Relaxed structures from a DFT study of these cases:
- Pt in place of one Al atom in the top plane of the Al-terminated Al3Ta(110) surface
- Pt in place of one Al atom 1.1 Å below the Al-terminated Al3Ta(110) surface
- Pt in place of one Al atom 4.0 Å below the Al-terminated Al3Ta(110) surface
- Pt in place of one Al atom 5.3 Å below the Al-terminated Al3Ta(110) surface

They can include metastable forms, forms that only their symmetry keeps from distorting, and reference structures, such as a clean host or a free molecule. Many lattices were held, and may come from another functional. Learned potentials proposed many of the starting structures, and made any amorphous part.

A slab (41 Al, 1 Pt and 12 Ta atoms), relaxed in rev-vdW-DF2 with the first 18 atoms held:
54
Lattice="8.5481 0 0 -4.2741 8.1571 0 0 0 24.4" pbc="T T F"
Al 2.137 1.359 5.5
Al 6.411 1.359 5.5
Al -2.137 4.079 5.5
Al 2.137 4.079 5.5
Al -2.137 6.798 5.5
Al 2.137 6.798 5.5
Ta 0 0 6.859
Al 4.274 0 6.859
Al 0 2.719 6.859
Ta 4.274 2.719 6.859
Ta 0 5.438 6.859
Al 4.274 5.438 6.859
Al 2.137 1.359 8.219
Al 6.411 1.359 8.219
Al -2.137 4.079 8.219
Al 2.137 4.079 8.219
Al -2.137 6.798 8.219
Al 2.137 6.798 8.219
Al 0.001 0 9.581
Ta 4.274 0 9.608
Ta 0 2.72 9.604
Al 4.278 2.719 9.59
Al -0.003 5.438 9.59
Ta 4.274 5.437 9.604
Al 2.138 1.36 10.945
Al 6.414 1.359 10.95
Al 2.137 4.078 10.946
Al -2.14 6.798 10.95
Al 2.137 6.796 10.945
Al -2.137 4.078 10.95
Ta 0 0 12.284
Al 4.275 0 12.327
Al 0.004 2.716 12.322
Ta 4.286 2.726 12.309
Ta -0.012 5.431 12.309
Al 4.272 5.44 12.322
Al 2.152 1.36 13.638
Al 2.137 4.078 13.641
Al 2.122 6.796 13.639
Al 6.42 1.34 13.653
Al -2.137 4.078 13.665
Al -2.145 6.817 13.653
Ta 4.274 0 15.033
Ta 0.049 2.674 15.007
Ta 4.225 5.483 15.007
Al 0 0 15.204
Al 4.34 2.749 15.261
Al -0.066 5.407 15.261
Pt -2.137 4.078 16.165
Al 2.161 1.323 16.271
Al 6.465 1.478 16.329
Al 2.137 4.078 16.284
Al -2.19 6.679 16.33
Al 2.113 6.834 16.272

A slab (41 Al, 1 Pt and 12 Ta atoms), relaxed in rev-vdW-DF2 with the first 18 atoms held:
54
Lattice="8.5481 0 0 -4.2741 8.1571 0 0 0 24.4" pbc="T T F"
Al 2.137 1.359 5.5
Al 6.411 1.359 5.5
Al -2.137 4.079 5.5
Al 2.137 4.079 5.5
Al -2.137 6.798 5.5
Al 2.137 6.798 5.5
Ta 0 0 6.859
Al 4.274 0 6.859
Al 0 2.719 6.859
Ta 4.274 2.719 6.859
Ta 0 5.438 6.859
Al 4.274 5.438 6.859
Al 2.137 1.359 8.219
Al 6.411 1.359 8.219
Al -2.137 4.079 8.219
Al 2.137 4.079 8.219
Al -2.137 6.798 8.219
Al 2.137 6.798 8.219
Al 0.001 0 9.58
Ta 4.274 0 9.609
Ta 0 2.718 9.607
Al 4.275 2.718 9.587
Al 0.001 5.439 9.587
Ta 4.274 5.439 9.607
Al 2.136 1.359 10.946
Al 6.412 1.359 10.946
Al -2.137 4.078 10.949
Al 2.137 4.078 10.949
Al -2.138 6.798 10.946
Al 2.138 6.798 10.946
Ta 0 0 12.283
Al 4.275 0 12.335
Al 0 2.719 12.322
Ta 4.274 2.715 12.304
Ta 0 5.442 12.304
Al 4.274 5.438 12.322
Al 2.102 1.358 13.65
Al 6.445 1.358 13.651
Al -2.138 4.079 13.651
Al 2.136 4.079 13.651
Al -2.172 6.799 13.65
Al 2.171 6.799 13.65
Ta 4.273 0 15.041
Ta -0.001 2.825 15.015
Ta 4.273 5.332 15.015
Al 4.273 2.673 15.226
Al -0.001 5.484 15.226
Pt 8.546 0.001 15.308
Al 2.027 1.331 16.277
Al 6.518 1.331 16.277
Al 2.136 4.079 16.279
Al 6.41 4.079 16.279
Al -2.248 6.827 16.277
Al 2.243 6.827 16.278

A slab (41 Al, 1 Pt and 12 Ta atoms), relaxed in rev-vdW-DF2 with the first 18 atoms held:
54
Lattice="8.5481 0 0 -4.2741 8.1571 0 0 0 24.4" pbc="T T F"
Al 2.137 1.359 5.5
Al 6.411 1.359 5.5
Al -2.137 4.079 5.5
Al 2.137 4.079 5.5
Al -2.137 6.798 5.5
Al 2.137 6.798 5.5
Ta 0 0 6.859
Al 4.274 0 6.859
Al 0 2.719 6.859
Ta 4.274 2.719 6.859
Ta 0 5.438 6.859
Al 4.274 5.438 6.859
Al 2.137 1.359 8.219
Al 6.411 1.359 8.219
Al -2.137 4.079 8.219
Al 2.137 4.079 8.219
Al -2.137 6.798 8.219
Al 2.137 6.798 8.219
Ta 4.274 0.006 9.603
Ta 0 2.713 9.603
Al 4.274 2.728 9.591
Al -0.004 5.438 9.604
Ta 4.274 5.438 9.557
Al 4.274 8.148 9.591
Al 2.136 1.36 10.941
Al 6.41 1.359 10.941
Al 2.185 4.095 10.955
Al 6.362 4.094 10.955
Al -2.186 6.781 10.955
Al 2.185 6.781 10.955
Ta -0.002 0.072 12.299
Ta 4.273 2.647 12.299
Al -0.003 2.757 12.321
Ta -0.002 5.438 12.316
Al -0.003 8.119 12.321
Pt 4.264 5.438 12.451
Al 2.135 1.359 13.644
Al 6.409 1.359 13.644
Al 2.188 4.088 13.638
Al 6.355 4.089 13.637
Al -2.193 6.787 13.637
Al 2.188 6.788 13.638
Ta 4.272 0.013 15.041
Ta -0.002 2.706 15.042
Al 4.272 2.722 15.211
Al -0.002 5.438 15.174
Ta 4.272 5.438 15.175
Al 4.272 8.153 15.211
Al 2.135 1.359 16.291
Al 6.408 1.36 16.291
Al -2.129 4.074 16.298
Al 2.125 4.074 16.299
Al -2.129 6.801 16.298
Al 2.125 6.801 16.299

A slab (41 Al, 1 Pt and 12 Ta atoms), relaxed in rev-vdW-DF2 with the first 18 atoms held:
54
Lattice="8.5481 0 0 -4.2741 8.1571 0 0 0 24.4" pbc="T T F"
Al 2.137 1.359 5.5
Al 6.411 1.359 5.5
Al -2.137 4.079 5.5
Al 2.137 4.079 5.5
Al -2.137 6.798 5.5
Al 2.137 6.798 5.5
Ta 0 0 6.859
Al 4.274 0 6.859
Al 0 2.719 6.859
Ta 4.274 2.719 6.859
Ta 0 5.438 6.859
Al 4.274 5.438 6.859
Al 2.137 1.359 8.219
Al 6.411 1.359 8.219
Al -2.137 4.079 8.219
Al 2.137 4.079 8.219
Al -2.137 6.798 8.219
Al 2.137 6.798 8.219
Al 0.001 0 9.591
Ta 4.274 0 9.601
Ta -0.039 2.682 9.568
Al 4.163 2.756 9.617
Al 0.112 5.401 9.617
Ta 4.313 5.476 9.568
Al 2.138 1.414 10.94
Al 6.406 1.351 10.931
Al -2.137 4.078 10.927
Pt 2.137 4.078 10.918
Al 2.136 6.743 10.94
Al -2.132 6.805 10.931
Ta 0 0 12.301
Al 4.275 -0.001 12.307
Ta 4.316 2.681 12.338
Al 0.098 2.753 12.271
Al 4.176 5.403 12.271
Ta -0.043 5.475 12.338
Al 2.144 1.354 13.638
Al 6.444 1.361 13.62
Al -2.137 4.078 13.612
Al 2.137 4.078 13.559
Al -2.171 6.796 13.62
Al 2.13 6.802 13.638
Ta 4.274 -0.001 15.031
Ta 0.008 2.72 15.016
Ta 4.265 5.436 15.016
Al 0 -0.001 15.19
Al 4.278 2.716 15.199
Al -0.004 5.439 15.199
Al 2.137 4.078 16.229
Al 2.132 1.355 16.277
Al 6.418 1.363 16.267
Al -2.137 4.078 16.264
Al -2.144 6.793 16.267
Al 2.142 6.801 16.277
